Relaxed structures from a DFT study of F on C's site next to a vacancy of C in SiC (P63mc); 4H polytype

They can include metastable forms, forms that only their symmetry keeps from distorting, and reference structures, such as a clean host or a free molecule. Many lattices were held, and may come from another functional. Learned potentials proposed many of the starting structures, and made any amorphous part.

A supercell with the defect (46 C, 1 F and 48 Si atoms, charge -1), relaxed in r2SCAN:
95
Lattice="9.2337 5.3311 0 -9.2337 5.3311 0 0 5.3311 10.0772" pbc="T T T"
Si 4.594 2.788 0.005
Si 6.314 5.199 0.038
Si 3.087 5.309 0.024
Si -6.136 5.359 0.008
Si -3.083 5.365 0.016
Si 1.555 7.992 0.004
Si 4.637 7.996 0.023
C -1.59 2.676 1.896
C 1.441 2.651 1.884
C 3.081 5.219 1.878
C -0.006 5.314 1.885
C -6.162 5.409 1.899
C -3.107 5.404 1.911
C -1.466 7.92 1.86
C 1.584 7.971 1.892
C 4.57 8.107 1.909
C 0.036 10.663 1.864
F 5.698 5.866 2.29
Si -4.774 8.919 2.307
Si -1.518 9.707 2.312
Si -0.046 1.764 2.518
Si 1.526 4.415 2.507
Si -4.652 4.537 2.538
Si -1.555 4.49 2.528
Si 3.116 7.031 2.516
Si 0.038 7.084 2.512
Si 1.56 9.775 2.52
Si -6.248 7.176 2.596
Si -3.057 7.221 2.61
Si 6.08 7.393 2.647
C -1.57 9.775 4.297
C -1.539 4.436 4.421
C 1.526 4.42 4.41
C 0.003 7.097 4.405
C 3.093 7.073 4.409
C -4.625 9.663 4.367
C 1.538 9.752 4.411
C 4.603 9.789 4.434
C -0.016 12.427 4.41
C -6.2 7.074 4.489
C -3.052 7.077 4.488
C 6.148 7.155 4.469
Si 0.003 5.324 5.036
Si 3.105 5.27 4.992
Si -1.539 8.004 5.021
Si 1.545 7.97 5.02
Si -3.121 10.623 4.956
Si -0.024 10.642 4.992
Si -3.073 5.322 5.065
Si -7.714 7.985 5.061
Si -4.623 7.957 5.081
Si 4.593 8.007 5.06
Si 7.705 7.997 5.061
Si 3.059 10.654 5.073
C 0.004 5.325 6.924
C -1.537 8.008 6.917
C 1.537 7.981 6.904
C 4.604 8 6.928
C -6.142 10.643 6.911
C -0.002 10.645 6.897
C 6.167 10.645 6.944
C -3.086 10.656 6.888
C -1.521 13.315 6.927
C 1.533 13.326 6.944
C -4.614 7.963 6.978
C 3.084 10.657 6.954
Si 1.555 6.209 7.538
Si 0.002 8.877 7.547
Si 3.059 8.882 7.548
Si 6.167 8.865 7.537
Si -1.541 11.53 7.532
Si -1.531 6.224 7.55
Si -6.149 8.878 7.572
Si -3.082 8.89 7.558
Si 1.537 11.544 7.557
Si 4.641 11.522 7.62
Si -4.617 11.557 7.555
Si 0.003 14.214 7.57
C -1.496 6.234 9.44
C 1.564 6.22 9.431
C 6.196 8.834 9.387
C -0.003 8.879 9.447
C 3.033 8.902 9.401
C -1.526 11.524 9.429
C 1.548 11.553 9.45
C -6.14 8.891 9.468
C -3.079 8.907 9.461
C -4.612 11.599 9.478
C 0.009 14.216 9.461
C 4.691 11.503 9.552
Si -1.549 8.003 10.071
Si 1.533 7.991 10.072
Si -9.197 10.671 10.06
Si 0.011 10.652 10.071
Si -1.523 13.284 10.058

A supercell with the defect (46 C, 1 F and 48 Si atoms, charge -1), relaxed in HSE06:
95
Lattice="9.2337 5.3311 0 -9.2337 5.3311 0 0 5.3311 10.0772" pbc="T T T"
Si 4.593 2.791 0.007
Si 6.318 5.195 0.042
Si 3.089 5.307 0.024
Si -6.135 5.359 0.008
Si -3.083 5.366 0.016
Si 1.555 7.992 0.004
Si 4.637 7.995 0.022
C -1.589 2.679 1.896
C 1.44 2.651 1.884
C 3.088 5.213 1.882
C -0.004 5.315 1.885
C -6.162 5.412 1.899
C -3.107 5.407 1.912
C -1.467 7.918 1.861
C 1.585 7.971 1.893
C 4.569 8.108 1.91
C 0.035 10.663 1.864
F 5.712 5.87 2.283
Si -4.783 8.937 2.32
Si -1.52 9.706 2.305
Si -0.048 1.764 2.518
Si 1.527 4.413 2.508
Si -4.652 4.539 2.538
Si -1.555 4.493 2.528
Si 3.116 7.03 2.516
Si 0.039 7.084 2.512
Si 1.561 9.776 2.52
Si -6.249 7.179 2.598
Si -3.059 7.225 2.612
Si 6.081 7.397 2.647
C -1.572 9.775 4.292
C -1.54 4.435 4.421
C 1.525 4.419 4.41
C 0.002 7.096 4.405
C 3.092 7.071 4.409
C -4.627 9.661 4.358
C 1.537 9.751 4.411
C 4.603 9.788 4.434
C -0.016 12.426 4.409
C -6.201 7.073 4.489
C -3.052 7.076 4.489
C 6.147 7.153 4.47
Si 0.002 5.323 5.036
Si 3.105 5.268 4.992
Si -1.539 8.005 5.019
Si 1.544 7.969 5.019
Si -3.122 10.622 4.955
Si -0.025 10.641 4.99
Si -3.073 5.321 5.065
Si -7.715 7.984 5.062
Si -4.624 7.955 5.08
Si 4.592 8.006 5.06
Si 7.704 7.997 5.06
Si 3.058 10.653 5.073
C 0.004 5.325 6.925
C -1.537 8.008 6.917
C 1.537 7.981 6.904
C 4.603 8 6.928
C -6.141 10.642 6.91
C -0.002 10.644 6.896
C 6.167 10.644 6.945
C -3.087 10.655 6.886
C -1.521 13.315 6.927
C 1.533 13.326 6.946
C -4.614 7.963 6.978
C 3.085 10.656 6.955
Si 1.555 6.208 7.538
Si 0.002 8.877 7.547
Si 3.058 8.881 7.548
Si 6.167 8.864 7.537
Si -1.542 11.529 7.531
Si -1.531 6.224 7.55
Si -6.149 8.877 7.572
Si -3.082 8.89 7.557
Si 1.537 11.543 7.557
Si 4.641 11.521 7.621
Si -4.617 11.557 7.556
Si 0.002 14.214 7.57
C -1.497 6.234 9.44
C 1.564 6.22 9.43
C 6.195 8.833 9.387
C -0.002 8.879 9.447
C 3.032 8.902 9.401
C -1.525 11.522 9.428
C -6.14 8.891 9.469
C -3.08 8.908 9.461
C -4.612 11.602 9.478
C 1.55 11.553 9.451
C 0.009 14.216 9.462
C 4.694 11.5 9.555
Si -1.549 8.004 10.071
Si 1.533 7.991 10.072
Si -9.197 10.671 10.06
Si 0.012 10.652 10.071
Si -1.524 13.284 10.058

A supercell with the defect (46 C, 1 F and 48 Si atoms, charge -1), relaxed in PBEsol:
95
Lattice="9.2337 5.3311 0 -9.2337 5.3311 0 0 5.3311 10.0772" pbc="T T T"
Si 4.591 2.782 0.023
Si 6.303 5.198 0.042
Si 3.089 5.307 0.023
Si -6.136 5.357 0.007
Si -3.084 5.365 0.016
Si 1.554 7.992 0.004
Si 4.636 7.994 0.019
C 1.447 2.65 1.883
C -1.581 2.685 1.894
C 3.101 5.211 1.887
C 0 5.316 1.884
C -6.16 5.416 1.897
C -3.108 5.408 1.911
C -1.471 7.916 1.863
C 1.588 7.971 1.893
C 4.568 8.106 1.906
C 0.031 10.662 1.867
F 5.731 5.859 2.262
Si -4.775 8.978 2.336
Si -1.525 9.703 2.321
Si -0.044 1.764 2.518
Si 1.53 4.413 2.509
Si -4.651 4.538 2.537
Si -1.554 4.496 2.528
Si 3.119 7.029 2.515
Si 0.039 7.085 2.513
Si 1.561 9.778 2.52
Si -6.231 7.188 2.59
Si -3.071 7.226 2.606
Si 6.088 7.409 2.646
C -4.625 9.665 4.347
C -1.571 9.774 4.294
C -1.539 4.434 4.42
C 1.526 4.42 4.41
C 0.002 7.096 4.405
C 3.093 7.072 4.408
C 1.538 9.751 4.41
C 4.604 9.787 4.432
C -0.014 12.426 4.409
C -6.198 7.075 4.484
C -3.053 7.075 4.486
C 6.148 7.15 4.468
Si 0.002 5.324 5.037
Si 3.105 5.27 4.991
Si -1.539 8.005 5.02
Si 1.545 7.969 5.019
Si -3.121 10.624 4.956
Si -0.025 10.64 4.991
Si -3.073 5.319 5.064
Si -7.714 7.983 5.06
Si -4.623 7.954 5.078
Si 4.592 8.006 5.059
Si 7.707 7.996 5.061
Si 3.058 10.653 5.071
C 0.002 5.325 6.926
C -1.539 8.008 6.917
C 1.537 7.98 6.904
C 4.603 7.999 6.927
C -6.141 10.642 6.907
C -0.002 10.643 6.895
C 6.165 10.644 6.945
C -3.088 10.656 6.883
C -1.522 13.314 6.928
C 1.532 13.325 6.945
C -4.614 7.964 6.976
C 3.085 10.657 6.954
Si 1.554 6.207 7.537
Si 0.002 8.876 7.547
Si 3.059 8.88 7.548
Si 6.164 8.864 7.539
Si -1.542 11.528 7.532
Si -1.534 6.224 7.552
Si -6.151 8.877 7.57
Si -3.082 8.891 7.557
Si 1.536 11.543 7.557
Si 4.64 11.521 7.62
Si -4.617 11.557 7.556
Si 0.001 14.214 7.572
C -1.503 6.233 9.444
C 1.562 6.218 9.43
C 6.19 8.831 9.392
C -0.001 8.878 9.446
C 3.034 8.901 9.403
C -1.526 11.522 9.428
C -6.141 8.89 9.467
C -3.08 8.908 9.46
C -4.613 11.6 9.477
C 1.55 11.552 9.452
C 0.007 14.216 9.464
C 4.691 11.501 9.552
Si -1.548 8.005 10.07
Si 1.534 7.99 10.072
Si -9.201 10.67 10.062
Si 0.013 10.651 10.071
Si -1.526 13.285 10.061

A supercell with the defect (46 C, 1 F and 48 Si atoms, charge -1), relaxed in RPBE:
95
Lattice="9.2337 5.3311 0 -9.2337 5.3311 0 0 5.3311 10.0772" pbc="T T T"
Si 4.592 2.784 0.025
Si 6.31 5.191 0.05
Si 3.09 5.307 0.024
Si -6.136 5.357 0.007
Si -3.084 5.365 0.016
Si 1.554 7.992 0.004
Si 4.636 7.993 0.019
C 1.446 2.65 1.883
C -1.582 2.686 1.894
C 3.1 5.213 1.887
C 0.001 5.316 1.885
C -6.162 5.415 1.897
C -3.109 5.41 1.911
C -1.471 7.913 1.862
C 1.587 7.972 1.893
C 4.566 8.108 1.907
C 0.029 10.663 1.867
F 5.734 5.861 2.264
Si -4.771 8.962 2.327
Si -1.532 9.703 2.308
Si -0.045 1.765 2.518
Si 1.532 4.413 2.509
Si -4.652 4.54 2.538
Si -1.554 4.498 2.528
Si 3.117 7.03 2.516
Si 0.039 7.085 2.513
Si 1.559 9.778 2.52
Si -6.231 7.187 2.59
Si -3.072 7.229 2.605
Si 6.088 7.414 2.649
C -4.625 9.665 4.347
C -1.573 9.775 4.29
C -1.54 4.436 4.421
C 1.525 4.42 4.41
C 0.002 7.097 4.406
C 3.092 7.072 4.408
C 1.537 9.751 4.411
C 4.603 9.787 4.433
C -0.015 12.426 4.409
C -6.198 7.075 4.484
C -3.054 7.076 4.486
C 6.148 7.151 4.471
Si 0.002 5.324 5.037
Si 3.106 5.27 4.991
Si -1.54 8.006 5.018
Si 1.545 7.97 5.02
Si -3.121 10.623 4.956
Si -0.026 10.64 4.989
Si -3.074 5.32 5.065
Si -7.714 7.984 5.06
Si -4.623 7.955 5.077
Si 4.591 8.007 5.06
Si 7.707 7.997 5.061
Si 3.058 10.653 5.072
C 0.002 5.325 6.926
C -1.539 8.008 6.916
C 1.537 7.98 6.904
C 4.602 7.999 6.928
C -6.141 10.642 6.908
C -0.002 10.643 6.894
C 6.165 10.644 6.946
C -3.088 10.655 6.885
C -1.521 13.314 6.929
C 1.533 13.325 6.945
C -4.614 7.963 6.976
C 3.085 10.657 6.955
Si 1.555 6.207 7.538
Si 0.002 8.876 7.547
Si 3.059 8.88 7.549
Si 6.164 8.863 7.538
Si -1.542 11.528 7.532
Si -1.534 6.224 7.553
Si -6.15 8.877 7.571
Si -3.082 8.891 7.557
Si 1.536 11.543 7.557
Si 4.641 11.52 7.623
Si -4.617 11.557 7.558
Si 0.001 14.214 7.572
C -1.503 6.233 9.445
C 1.563 6.218 9.43
C 6.19 8.828 9.39
C -0.002 8.877 9.446
C 3.034 8.9 9.404
C -1.525 11.521 9.428
C -6.14 8.89 9.467
C -3.08 8.908 9.46
C -4.613 11.601 9.479
C 1.551 11.552 9.451
C 0.007 14.215 9.463
C 4.695 11.499 9.555
Si -1.548 8.005 10.07
Si 1.534 7.99 10.072
Si -9.201 10.671 10.062
Si 0.013 10.651 10.071
Si -1.525 13.283 10.06
